Relaxed structures from a DFT study of Mn substituting for Ni at the Σ5 (310)[001] symmetric tilt grain boundary in CsCl-type NiAl

They can include metastable forms and reference structures, such as a clean host or a free molecule. Learned potentials proposed many of the starting structures, and made any amorphous part.

A slab (Al84MnNi83, net moment 5 μB), relaxed in r2SCAN with the first 24 atoms held:
168
Lattice="8.5913 0 0 0 9.056 0 0 0 38.56" pbc="T T F"
Al 1.433 8.987 15.665
Al 4.297 8.987 15.665
Al 7.16 8.987 15.665
Al 1.433 2.622 16.239
Al 4.297 2.622 16.239
Al 7.16 2.622 16.239
Ni 0.001 7.125 16.329
Ni 2.865 7.125 16.329
Ni 5.728 7.125 16.329
Ni 0.001 0.925 17.533
Ni 2.865 0.925 17.533
Ni 5.728 0.925 17.533
Al 1.433 5.325 17.505
Al 4.297 5.325 17.505
Al 7.16 5.325 17.505
Ni 0.001 7.131 18.692
Ni 2.865 7.131 18.692
Ni 5.728 7.131 18.692
Al 1.433 2.632 18.786
Al 4.297 2.632 18.786
Al 7.16 2.632 18.786
Al 1.433 8.985 19.389
Al 4.297 8.985 19.389
Al 7.16 8.985 19.389
Al 1.502 8.8 6.411
Al 7.095 8.8 6.411
Al 4.298 8.835 6.466
Ni 0.001 4.638 6.603
Ni 2.906 4.643 6.612
Ni 5.689 4.643 6.612
Al 1.486 2.801 7.154
Al 4.298 2.758 7.22
Al 7.108 2.8 7.154
Ni 2.886 7.135 7.391
Ni 5.709 7.135 7.391
Ni 0.002 7.189 7.392
Mn 0.003 0.911 8.074
Ni 2.864 0.901 8.107
Ni 5.731 0.9 8.107
Al 1.431 5.382 8.318
Al 7.164 5.382 8.318
Al 4.298 5.378 8.36
Ni 0.002 3.468 9.159
Ni 2.866 3.508 9.198
Ni 5.73 3.507 9.197
Al 1.465 8.065 9.17
Al 4.298 8.09 9.163
Al 7.131 8.065 9.17
Al 4.298 1.695 10.018
Al 1.466 1.701 10.053
Al 7.13 1.701 10.053
Ni 0.002 6.268 10.141
Ni 2.861 6.277 10.149
Ni 5.734 6.277 10.15
Al 1.43 4.43 10.973
Al 4.298 4.434 10.984
Al 7.165 4.43 10.973
Ni 0.003 8.967 10.962
Ni 2.881 8.951 11.015
Ni 5.714 8.951 11.015
Ni 0.002 2.608 11.853
Ni 2.872 2.604 11.854
Ni 5.723 2.603 11.853
Al 1.429 7.178 11.933
Al 4.297 7.167 11.939
Al 7.166 7.178 11.933
Al 1.431 0.805 12.778
Al 4.297 0.806 12.789
Al 7.163 0.805 12.778
Ni 0.002 5.347 12.789
Ni 2.859 5.351 12.792
Ni 5.735 5.351 12.792
Al 1.434 3.539 13.666
Al 4.297 3.544 13.669
Al 7.161 3.539 13.666
Ni 0.002 8.098 13.77
Ni 2.864 8.094 13.775
Ni 5.731 8.094 13.775
Ni 0.001 1.692 14.537
Ni 2.863 1.693 14.537
Ni 5.731 1.693 14.536
Al 1.431 6.258 14.602
Al 4.297 6.257 14.603
Al 7.162 6.258 14.602
Ni 0.001 4.485 15.504
Ni 2.864 4.488 15.507
Ni 5.73 4.488 15.506
Ni 0.002 4.507 19.499
Ni 2.865 4.506 19.499
Ni 5.729 4.506 19.499
Al 1.433 6.27 20.427
Al 4.297 6.27 20.427
Al 7.161 6.271 20.427
Ni 0.001 1.698 20.487
Ni 2.865 1.699 20.488
Ni 5.728 1.699 20.488
Al 1.433 3.563 21.345
Al 4.297 3.563 21.346
Al 7.161 3.563 21.346
Ni 0.002 8.09 21.275
Ni 2.865 8.091 21.275
Ni 5.729 8.091 21.275
Ni 0.002 5.371 22.235
Ni 2.866 5.371 22.235
Ni 5.729 5.371 22.235
Al 1.433 0.814 22.254
Al 4.297 0.814 22.255
Al 7.161 0.814 22.254
Ni 0.002 2.645 23.149
Ni 2.866 2.644 23.149
Ni 5.73 2.644 23.149
Al 1.434 7.18 23.131
Al 4.298 7.18 23.131
Al 7.162 7.18 23.131
Al 1.434 4.463 24.048
Al 4.298 4.463 24.049
Al 7.162 4.463 24.048
Ni 0.003 8.975 24.059
Ni 2.866 8.975 24.059
Ni 5.73 8.975 24.059
Al 1.435 1.743 24.945
Al 4.299 1.743 24.945
Al 7.162 1.743 24.945
Ni 0.003 6.265 24.961
Ni 2.867 6.265 24.961
Ni 5.73 6.265 24.961
Ni 0.003 3.556 25.851
Ni 2.867 3.556 25.851
Ni 5.731 3.556 25.851
Al 1.435 8.072 25.861
Al 4.299 8.072 25.861
Al 7.163 8.072 25.861
Ni 0.003 0.859 26.746
Ni 2.867 0.859 26.746
Ni 5.731 0.859 26.746
Al 1.435 5.347 26.796
Al 4.299 5.347 26.796
Al 7.163 5.347 26.796
Al 1.436 2.677 27.666
Al 4.3 2.677 27.666
Al 7.163 2.677 27.666
Ni 0.004 7.143 27.661
Ni 2.868 7.143 27.661
Ni 5.731 7.143 27.661
Al 1.436 8.982 28.52
Al 4.3 8.982 28.52
Al 7.163 8.982 28.52
Ni 0.004 4.466 28.675
Ni 2.868 4.466 28.676
Ni 5.732 4.466 28.676
Ni 0.004 1.724 29.398
Ni 2.868 1.724 29.398
Ni 5.731 1.724 29.398
Al 1.436 6.288 29.569
Al 4.3 6.288 29.569
Al 7.163 6.288 29.569
Ni 0.004 8.128 30.229
Ni 2.868 8.128 30.229
Ni 5.731 8.128 30.229
Al 1.436 3.506 30.442
Al 4.3 3.506 30.442
Al 7.163 3.506 30.442
Al 1.436 0.706 31.291
Al 4.3 0.706 31.291
Al 7.164 0.706 31.291
Ni 0.004 2.457 32.028
Ni 2.868 2.457 32.028
Ni 5.732 2.457 32.028

A slab (Al84MnNi83, net moment 4.6 μB), relaxed in r2SCAN with the first 24 atoms held:
168
Lattice="8.5913 0 0 0 9.056 0 0 0 38.56" pbc="T T F"
Al 1.433 8.987 15.665
Al 4.297 8.987 15.665
Al 7.16 8.987 15.665
Al 1.433 2.622 16.239
Al 4.297 2.622 16.239
Al 7.16 2.622 16.239
Ni 0.001 7.125 16.329
Ni 2.865 7.125 16.329
Ni 5.728 7.125 16.329
Ni 0.001 0.925 17.533
Ni 2.865 0.925 17.533
Ni 5.728 0.925 17.533
Al 1.433 5.325 17.505
Al 4.297 5.325 17.505
Al 7.16 5.325 17.505
Ni 0.001 7.131 18.692
Ni 2.865 7.131 18.692
Ni 5.728 7.131 18.692
Al 1.433 2.632 18.786
Al 4.297 2.632 18.786
Al 7.16 2.632 18.786
Al 1.433 8.985 19.389
Al 4.297 8.985 19.389
Al 7.16 8.985 19.389
Al 1.434 8.825 6.5
Al 4.298 8.825 6.5
Al 7.162 8.825 6.5
Ni 0.001 4.575 6.643
Ni 2.865 4.575 6.643
Ni 5.729 4.575 6.643
Al 1.433 2.725 7.248
Al 4.297 2.725 7.248
Al 7.161 2.725 7.248
Ni 0.002 7.135 7.399
Ni 2.866 7.135 7.399
Ni 5.73 7.135 7.399
Ni 0.002 0.877 8.125
Ni 2.866 0.877 8.125
Ni 5.729 0.877 8.125
Al 1.434 5.374 8.339
Al 4.298 5.374 8.339
Al 7.161 5.374 8.339
Ni 0.002 3.506 9.209
Ni 2.866 3.506 9.209
Ni 5.729 3.506 9.208
Al 1.434 8.079 9.167
Al 4.298 8.079 9.167
Al 7.162 8.079 9.167
Al 1.434 1.692 10.019
Al 4.298 1.692 10.019
Al 7.162 1.692 10.019
Ni 0.002 6.283 10.15
Ni 2.866 6.283 10.15
Ni 5.729 6.283 10.15
Al 1.434 4.437 10.986
Al 4.298 4.436 10.986
Al 7.161 4.437 10.986
Ni 0.002 8.957 10.995
Ni 2.866 8.957 10.995
Ni 5.729 8.957 10.995
Ni 0.002 2.599 11.845
Ni 2.866 2.599 11.844
Ni 5.73 2.598 11.844
Al 1.434 7.179 11.937
Al 4.297 7.179 11.937
Al 7.161 7.179 11.937
Al 1.433 0.805 12.777
Al 4.297 0.805 12.777
Al 7.161 0.805 12.777
Ni 0.002 5.354 12.795
Ni 2.865 5.354 12.795
Ni 5.729 5.354 12.795
Al 1.434 3.539 13.663
Al 4.297 3.539 13.663
Al 7.161 3.539 13.663
Ni 0.002 8.096 13.777
Ni 2.866 8.096 13.777
Ni 5.729 8.096 13.777
Ni 0.001 1.692 14.533
Ni 2.865 1.693 14.533
Ni 5.729 1.692 14.533
Al 1.433 6.258 14.605
Al 4.297 6.258 14.604
Al 7.161 6.258 14.605
Ni 0.001 4.486 15.504
Ni 2.865 4.486 15.504
Ni 5.729 4.486 15.504
Ni 0.002 4.506 19.499
Ni 2.866 4.506 19.498
Ni 5.729 4.506 19.499
Al 1.434 6.27 20.427
Al 4.297 6.27 20.428
Al 7.161 6.27 20.427
Ni 0.001 1.698 20.486
Ni 2.865 1.698 20.488
Ni 5.729 1.698 20.488
Al 1.434 3.562 21.345
Al 4.297 3.563 21.346
Al 7.161 3.562 21.346
Ni 0.002 8.09 21.271
Ni 2.865 8.091 21.276
Ni 5.73 8.091 21.276
Ni 0.002 5.37 22.235
Ni 2.865 5.371 22.235
Ni 5.73 5.371 22.235
Al 1.432 0.814 22.254
Al 4.297 0.815 22.254
Al 7.163 0.814 22.254
Ni 0.003 2.645 23.149
Ni 2.866 2.644 23.15
Ni 5.73 2.644 23.15
Al 1.433 7.181 23.131
Al 4.298 7.18 23.131
Al 7.164 7.181 23.131
Al 1.435 4.463 24.049
Al 4.298 4.463 24.049
Al 7.162 4.463 24.049
Ni 0.003 8.976 24.064
Ni 2.865 8.975 24.057
Ni 5.732 8.975 24.057
Al 1.433 1.743 24.946
Al 4.299 1.742 24.945
Al 7.164 1.743 24.946
Ni 0.003 6.263 24.961
Ni 2.866 6.265 24.961
Ni 5.731 6.266 24.961
Ni 0.003 3.559 25.853
Ni 2.867 3.554 25.852
Ni 5.73 3.554 25.852
Al 1.434 8.071 25.862
Al 4.299 8.073 25.859
Al 7.164 8.071 25.862
Ni 2.865 0.857 26.743
Ni 5.733 0.857 26.743
Ni 0.004 0.862 26.758
Al 1.437 5.348 26.798
Al 4.299 5.347 26.792
Al 7.162 5.348 26.798
Al 1.438 2.678 27.665
Al 4.3 2.673 27.669
Al 7.161 2.678 27.665
Ni 0.004 7.14 27.664
Ni 2.87 7.144 27.657
Ni 5.729 7.144 27.657
Al 1.439 8.977 28.522
Al 4.3 8.988 28.517
Al 7.16 8.977 28.522
Ni 0.004 4.466 28.674
Ni 2.879 4.465 28.673
Ni 5.721 4.465 28.672
Ni 0.004 1.721 29.393
Ni 2.865 1.724 29.398
Ni 5.735 1.724 29.399
Al 1.44 6.29 29.57
Al 4.3 6.282 29.569
Al 7.16 6.29 29.57
Ni 0.004 8.133 30.233
Ni 2.885 8.128 30.227
Ni 5.715 8.128 30.227
Al 1.442 3.505 30.427
Al 7.158 3.506 30.427
Al 4.3 3.495 30.47
Al 1.447 0.699 31.281
Al 4.301 0.735 31.305
Al 7.154 0.699 31.282
Ni 2.808 2.464 32.043
Ni 5.793 2.464 32.044
Mn 0.005 2.601 32.507

A slab (Al84MnNi83, net moment 3 μB), relaxed in r2SCAN with the first 24 atoms held:
168
Lattice="8.5913 0 0 0 9.056 0 0 0 38.56" pbc="T T F"
Al 1.433 8.987 15.665
Al 4.297 8.987 15.665
Al 7.16 8.987 15.665
Al 1.433 2.622 16.239
Al 4.297 2.622 16.239
Al 7.16 2.622 16.239
Ni 0.001 7.125 16.329
Ni 2.865 7.125 16.329
Ni 5.728 7.125 16.329
Ni 0.001 0.925 17.533
Ni 2.865 0.925 17.533
Ni 5.728 0.925 17.533
Al 1.433 5.325 17.505
Al 4.297 5.325 17.505
Al 7.16 5.325 17.505
Ni 0.001 7.131 18.692
Ni 2.865 7.131 18.692
Ni 5.728 7.131 18.692
Al 1.433 2.632 18.786
Al 4.297 2.632 18.786
Al 7.16 2.632 18.786
Al 1.433 8.985 19.389
Al 4.297 8.985 19.389
Al 7.16 8.985 19.389
Al 1.434 8.825 6.5
Al 4.298 8.826 6.5
Al 7.161 8.825 6.5
Ni 0.001 4.574 6.643
Ni 2.866 4.574 6.643
Ni 5.728 4.574 6.643
Al 1.434 2.725 7.248
Al 4.298 2.724 7.248
Al 7.161 2.725 7.248
Ni 0.002 7.136 7.399
Ni 2.867 7.136 7.399
Ni 5.729 7.136 7.399
Ni 0.002 0.877 8.125
Ni 2.866 0.877 8.125
Ni 5.729 0.877 8.125
Al 1.434 5.374 8.338
Al 4.298 5.374 8.339
Al 7.161 5.374 8.338
Ni 0.002 3.506 9.208
Ni 2.866 3.506 9.208
Ni 5.73 3.506 9.209
Al 1.434 8.079 9.167
Al 4.298 8.079 9.167
Al 7.162 8.079 9.167
Al 1.434 1.692 10.019
Al 4.298 1.692 10.019
Al 7.162 1.692 10.019
Ni 0.002 6.284 10.149
Ni 2.865 6.283 10.15
Ni 5.729 6.283 10.15
Al 1.434 4.437 10.986
Al 4.298 4.437 10.986
Al 7.161 4.437 10.986
Ni 0.002 8.957 10.995
Ni 2.866 8.958 10.995
Ni 5.729 8.957 10.995
Ni 0.002 2.599 11.845
Ni 2.866 2.599 11.845
Ni 5.73 2.599 11.845
Al 1.433 7.18 11.936
Al 4.297 7.179 11.936
Al 7.161 7.179 11.936
Al 1.433 0.805 12.777
Al 4.297 0.805 12.777
Al 7.161 0.805 12.777
Ni 0.002 5.354 12.795
Ni 2.865 5.354 12.795
Ni 5.729 5.354 12.795
Al 1.434 3.539 13.664
Al 4.297 3.539 13.663
Al 7.161 3.539 13.664
Ni 0.002 8.096 13.777
Ni 2.866 8.096 13.777
Ni 5.729 8.096 13.777
Ni 0.001 1.692 14.533
Ni 2.865 1.692 14.533
Ni 5.729 1.693 14.532
Al 1.433 6.258 14.605
Al 4.297 6.258 14.604
Al 7.161 6.258 14.605
Ni 0.001 4.486 15.505
Ni 2.865 4.486 15.504
Ni 5.729 4.486 15.504
Ni 0.002 4.505 19.501
Ni 2.866 4.505 19.502
Ni 5.729 4.505 19.503
Al 1.434 6.27 20.426
Al 4.297 6.27 20.426
Al 7.161 6.27 20.426
Ni 0.001 1.698 20.488
Ni 2.865 1.698 20.489
Ni 5.729 1.698 20.489
Al 1.434 3.559 21.349
Al 7.161 3.56 21.349
Ni 0.002 8.091 21.27
Ni 2.866 8.092 21.272
Ni 5.729 8.092 21.272
Al 4.297 3.559 21.35
Ni 0.002 5.37 22.233
Ni 2.866 5.37 22.233
Ni 5.729 5.37 22.233
Al 1.433 0.814 22.256
Al 4.297 0.815 22.257
Al 7.162 0.814 22.256
Al 1.434 7.183 23.123
Al 4.298 7.183 23.124
Al 7.162 7.183 23.123
Ni 0.003 2.639 23.158
Ni 2.865 2.64 23.16
Ni 5.732 2.64 23.16
Al 1.434 4.462 24.045
Al 4.299 4.462 24.047
Al 7.163 4.462 24.045
Ni 0.003 8.972 24.061
Ni 2.864 8.974 24.062
Ni 5.733 8.974 24.062
Ni 0.003 6.268 24.945
Ni 2.863 6.272 24.944
Ni 5.734 6.272 24.943
Al 1.432 1.734 24.958
Al 4.299 1.737 24.953
Al 7.166 1.734 24.958
Ni 0.003 3.557 25.85
Ni 2.861 3.556 25.848
Ni 5.737 3.556 25.848
Al 1.43 8.069 25.867
Al 4.299 8.072 25.859
Al 7.168 8.069 25.866
Ni 0.003 0.843 26.775
Ni 2.865 0.837 26.759
Ni 5.733 0.837 26.758
Al 1.434 5.357 26.779
Al 4.3 5.362 26.772
Al 7.165 5.357 26.779
Al 4.3 2.662 27.64
Al 1.429 2.671 27.667
Al 7.171 2.671 27.667
Ni 0.005 7.152 27.693
Ni 2.871 7.163 27.659
Ni 5.729 7.163 27.659
Ni 2.887 4.457 28.619
Ni 5.713 4.457 28.619
Al 1.424 8.982 28.564
Al 4.3 8.965 28.569
Al 7.175 8.982 28.564
Ni 0.004 4.471 28.655
Ni 0.004 1.736 29.437
Ni 2.877 1.726 29.376
Ni 5.723 1.727 29.375
Al 1.5 6.235 29.512
Al 7.101 6.235 29.513
Al 4.3 6.32 29.567
Ni 2.802 8.145 30.302
Ni 5.798 8.145 30.302
Al 1.461 3.538 30.438
Al 4.3 3.545 30.381
Al 7.139 3.538 30.439
Mn 0.004 7.988 30.686
Al 4.3 0.766 31.294
Al 1.532 0.894 31.349
Al 7.068 0.896 31.349
Ni 0.005 2.558 32.04
Ni 2.973 2.601 32.069
Ni 5.626 2.602 32.069

A slab (Al84MnNi83, net moment 6.6 μB), relaxed in r2SCAN with the first 24 atoms held:
168
Lattice="8.5913 0 0 0 9.056 0 0 0 38.56" pbc="T T F"
Al 1.433 8.987 15.665
Al 4.297 8.987 15.665
Al 7.16 8.987 15.665
Al 1.433 2.622 16.239
Al 4.297 2.622 16.239
Al 7.16 2.622 16.239
Ni 0.001 7.125 16.329
Ni 2.865 7.125 16.329
Ni 5.728 7.125 16.329
Ni 0.001 0.925 17.533
Ni 2.865 0.925 17.533
Ni 5.728 0.925 17.533
Al 1.433 5.325 17.505
Al 4.297 5.325 17.505
Al 7.16 5.325 17.505
Ni 0.001 7.131 18.692
Ni 2.865 7.131 18.692
Ni 5.728 7.131 18.692
Al 1.433 2.632 18.786
Al 4.297 2.632 18.786
Al 7.16 2.632 18.786
Al 1.433 8.985 19.389
Al 4.297 8.985 19.389
Al 7.16 8.985 19.389
Mn 7.161 6.227 5.55
Al 1.455 8.836 6.496
Al 4.278 8.836 6.497
Al 7.161 8.876 6.483
Ni 2.865 4.543 6.646
Ni 5.749 4.538 6.651
Ni 8.573 4.538 6.651
Al 7.161 2.689 7.245
Al 1.442 2.697 7.261
Al 4.289 2.697 7.261
Ni 0.026 7.139 7.366
Ni 2.866 7.134 7.409
Ni 5.706 7.14 7.367
Ni 0.014 0.848 8.133
Ni 5.717 0.848 8.133
Ni 2.866 0.864 8.151
Al 1.432 5.369 8.334
Al 4.3 5.369 8.334
Al 7.161 5.365 8.355
Ni 0.004 3.501 9.204
Ni 2.866 3.505 9.215
Ni 5.728 3.502 9.204
Al 1.441 8.073 9.178
Al 4.291 8.073 9.178
Al 7.162 8.072 9.159
Al 1.435 1.688 10.026
Al 4.297 1.689 10.026
Al 7.162 1.686 10.015
Ni 0.001 6.283 10.154
Ni 2.866 6.27 10.151
Ni 5.73 6.283 10.154
Al 1.431 4.435 10.987
Al 4.3 4.435 10.987
Al 7.161 4.436 10.99
Ni 0 8.953 10.993
Ni 2.865 8.955 11.006
Ni 5.732 8.953 10.992
Ni 0.001 2.601 11.833
Ni 2.865 2.601 11.847
Ni 5.731 2.601 11.833
Al 1.435 7.178 11.94
Al 4.296 7.178 11.94
Al 7.161 7.178 11.938
Al 1.431 0.805 12.778
Al 4.3 0.806 12.778
Al 7.161 0.806 12.775
Ni 2.865 5.349 12.794
Ni 0.002 5.356 12.799
Ni 5.729 5.356 12.799
Al 1.431 3.538 13.664
Al 4.3 3.537 13.663
Al 7.161 3.537 13.662
Ni 0 8.095 13.777
Ni 2.866 8.098 13.777
Ni 5.731 8.095 13.777
Ni 0 1.691 14.534
Ni 2.865 1.693 14.534
Ni 5.73 1.691 14.534
Al 1.434 6.258 14.605
Al 4.296 6.258 14.605
Al 7.161 6.257 14.607
Ni 0.002 4.486 15.504
Ni 2.865 4.484 15.503
Ni 5.728 4.486 15.502
Ni 0.001 4.506 19.501
Ni 2.866 4.505 19.498
Ni 5.729 4.505 19.501
Al 1.434 6.269 20.428
Al 4.297 6.27 20.427
Al 7.16 6.269 20.428
Ni 0.001 1.7 20.488
Ni 2.865 1.699 20.488
Ni 5.728 1.699 20.487
Al 1.435 3.563 21.347
Al 4.297 3.561 21.348
Al 7.16 3.562 21.347
Ni 0.001 8.089 21.271
Ni 2.866 8.091 21.272
Ni 5.729 8.092 21.273
Ni 0.002 5.372 22.242
Ni 2.869 5.37 22.237
Ni 5.727 5.37 22.236
Al 1.432 0.814 22.252
Al 4.297 0.814 22.254
Al 7.163 0.814 22.252
Ni 0.003 2.643 23.148
Al 1.437 7.181 23.127
Al 4.298 7.182 23.129
Al 7.16 7.181 23.128
Ni 2.866 2.639 23.154
Ni 5.73 2.639 23.154
Al 1.438 4.461 24.047
Al 7.159 4.461 24.047
Al 4.298 4.459 24.051
Ni 0.003 8.973 24.058
Ni 2.863 8.979 24.055
Ni 5.734 8.98 24.055
Al 1.425 1.738 24.951
Al 4.298 1.737 24.955
Al 7.173 1.738 24.951
Ni 0.003 6.263 24.951
Ni 2.869 6.266 24.96
Ni 5.728 6.266 24.96
Ni 0.003 3.558 25.837
Al 4.3 8.082 25.847
Ni 2.861 3.548 25.851
Ni 5.736 3.548 25.852
Al 1.435 8.071 25.857
Al 7.163 8.071 25.857
Ni 0.003 0.84 26.788
Ni 2.836 0.861 26.753
Ni 5.762 0.862 26.752
Al 1.44 5.344 26.792
Al 4.3 5.341 26.794
Al 7.158 5.344 26.792
Ni 0.004 7.128 27.636
Ni 2.881 7.152 27.64
Ni 5.719 7.152 27.641
Al 1.422 2.693 27.671
Al 4.3 2.665 27.664
Al 7.178 2.693 27.671
Al 4.3 9.008 28.468
Al 1.399 8.939 28.569
Al 7.2 8.939 28.569
Ni 2.876 4.444 28.674
Ni 5.725 4.443 28.673
Ni 0.003 4.557 28.732
Ni 0.004 1.741 29.393
Ni 2.847 1.707 29.391
Ni 5.752 1.708 29.391
Al 1.464 6.345 29.536
Al 7.136 6.346 29.536
Al 4.3 6.239 29.574
Ni 2.956 8.119 30.184
Ni 5.644 8.119 30.184
Al 1.423 3.529 30.449
Al 4.3 3.456 30.449
Al 7.177 3.529 30.451
Al 1.442 0.591 31.213
Al 7.159 0.592 31.213
Al 4.3 0.691 31.302
Ni 0.005 2.298 31.949
Ni 2.808 2.399 31.997
Ni 5.792 2.399 31.997

A slab (Al84MnNi83, net moment 6.1 μB), relaxed in r2SCAN with the first 24 atoms held:
168
Lattice="8.5913 0 0 0 9.056 0 0 0 38.56" pbc="T T F"
Al 1.433 8.987 15.665
Al 4.297 8.987 15.665
Al 7.16 8.987 15.665
Al 1.433 2.622 16.239
Al 4.297 2.622 16.239
Al 7.16 2.622 16.239
Ni 0.001 7.125 16.329
Ni 2.865 7.125 16.329
Ni 5.728 7.125 16.329
Ni 0.001 0.925 17.533
Ni 2.865 0.925 17.533
Ni 5.728 0.925 17.533
Al 1.433 5.325 17.505
Al 4.297 5.325 17.505
Al 7.16 5.325 17.505
Ni 0.001 7.131 18.692
Ni 2.865 7.131 18.692
Ni 5.728 7.131 18.692
Al 1.433 2.632 18.786
Al 4.297 2.632 18.786
Al 7.16 2.632 18.786
Al 1.433 8.985 19.389
Al 4.297 8.985 19.389
Al 7.16 8.985 19.389
Al 4.298 8.83 6.498
Al 1.443 8.978 6.479
Al 7.153 8.978 6.479
Ni 2.807 4.582 6.629
Ni 5.788 4.582 6.628
Ni 0.002 4.441 6.669
Mn 0.002 6.848 6.668
Al 1.481 2.693 7.307
Al 7.115 2.693 7.306
Al 4.298 2.753 7.258
Ni 2.806 7.157 7.335
Ni 5.79 7.157 7.335
Ni 0.003 0.912 8.2
Ni 2.894 0.866 8.154
Ni 5.7 0.866 8.153
Al 4.298 5.402 8.283
Al 1.435 5.347 8.362
Al 7.16 5.347 8.362
Al 1.412 8.064 9.119
Al 4.298 8.057 9.141
Al 7.184 8.064 9.119
Ni 0.001 3.502 9.238
Ni 2.89 3.521 9.231
Ni 5.706 3.521 9.231
Al 1.45 1.699 10.042
Al 4.298 1.69 10.037
Al 7.146 1.698 10.042
Ni 2.864 6.286 10.135
Ni 5.731 6.287 10.136
Ni 0.002 6.264 10.161
Al 1.441 4.437 11.004
Al 7.154 4.437 11.004
Al 4.298 4.455 10.995
Ni 0.002 8.946 10.96
Ni 2.865 8.944 10.977
Ni 5.731 8.944 10.977
Ni 0.002 2.603 11.849
Ni 2.874 2.604 11.859
Ni 5.721 2.604 11.859
Al 1.436 7.18 11.932
Al 4.297 7.177 11.929
Al 7.159 7.18 11.932
Al 1.432 0.8 12.767
Al 4.297 0.797 12.771
Al 7.162 0.8 12.767
Ni 0.002 5.363 12.798
Ni 2.866 5.361 12.805
Ni 5.729 5.361 12.805
Al 1.434 3.54 13.669
Al 4.297 3.543 13.672
Al 7.161 3.54 13.669
Ni 0.002 8.097 13.771
Ni 2.865 8.095 13.774
Ni 5.73 8.095 13.774
Ni 0.001 1.691 14.527
Ni 2.865 1.688 14.529
Ni 5.729 1.689 14.529
Al 1.433 6.261 14.607
Al 4.297 6.261 14.607
Al 7.161 6.261 14.607
Ni 0.001 4.487 15.502
Ni 2.865 4.488 15.509
Ni 5.729 4.488 15.508
Ni 0.002 4.507 19.498
Ni 2.865 4.506 19.499
Ni 5.729 4.507 19.499
Al 1.433 6.271 20.427
Al 4.297 6.27 20.428
Al 7.161 6.271 20.427
Ni 0.001 1.698 20.487
Ni 2.865 1.699 20.488
Ni 5.729 1.699 20.488
Al 1.433 3.563 21.346
Al 4.297 3.563 21.346
Al 7.161 3.563 21.346
Ni 0.002 8.091 21.275
Ni 2.865 8.091 21.275
Ni 5.729 8.091 21.275
Ni 0.002 5.371 22.235
Ni 2.865 5.371 22.235
Ni 5.73 5.371 22.235
Al 1.433 0.814 22.254
Al 4.297 0.814 22.254
Al 7.161 0.814 22.254
Ni 0.002 2.644 23.149
Ni 2.866 2.644 23.149
Ni 5.73 2.644 23.149
Al 1.434 7.18 23.131
Al 4.298 7.18 23.13
Al 7.162 7.18 23.131
Al 1.434 4.463 24.048
Al 4.298 4.463 24.048
Al 7.162 4.463 24.048
Ni 0.003 8.975 24.059
Ni 2.866 8.975 24.059
Ni 5.73 8.975 24.059
Al 1.435 1.743 24.945
Al 4.299 1.743 24.945
Al 7.162 1.743 24.945
Ni 0.003 6.265 24.961
Ni 2.867 6.265 24.961
Ni 5.73 6.265 24.961
Ni 0.003 3.556 25.851
Ni 2.867 3.556 25.851
Ni 5.731 3.556 25.851
Al 1.435 8.072 25.861
Al 4.299 8.072 25.861
Al 7.163 8.072 25.861
Ni 0.003 0.859 26.746
Ni 2.867 0.859 26.746
Ni 5.731 0.859 26.746
Al 1.435 5.347 26.796
Al 4.299 5.347 26.796
Al 7.163 5.347 26.796
Al 1.436 2.677 27.666
Al 4.3 2.677 27.666
Al 7.163 2.677 27.666
Ni 0.004 7.143 27.661
Ni 2.868 7.143 27.661
Ni 5.731 7.143 27.661
Al 1.436 8.982 28.52
Al 4.3 8.982 28.52
Al 7.163 8.982 28.52
Ni 0.004 4.466 28.675
Ni 2.868 4.466 28.675
Ni 5.732 4.466 28.675
Ni 0.004 1.724 29.398
Ni 2.868 1.724 29.398
Ni 5.731 1.724 29.398
Al 1.436 6.288 29.569
Al 4.3 6.288 29.569
Al 7.163 6.288 29.569
Ni 0.004 8.128 30.229
Ni 2.868 8.128 30.229
Ni 5.731 8.128 30.229
Al 1.436 3.506 30.442
Al 4.3 3.506 30.442
Al 7.163 3.506 30.442
Al 1.436 0.706 31.291
Al 4.3 0.706 31.291
Al 7.164 0.706 31.291
Ni 0.004 2.457 32.028
Ni 2.868 2.457 32.028
Ni 5.732 2.457 32.028
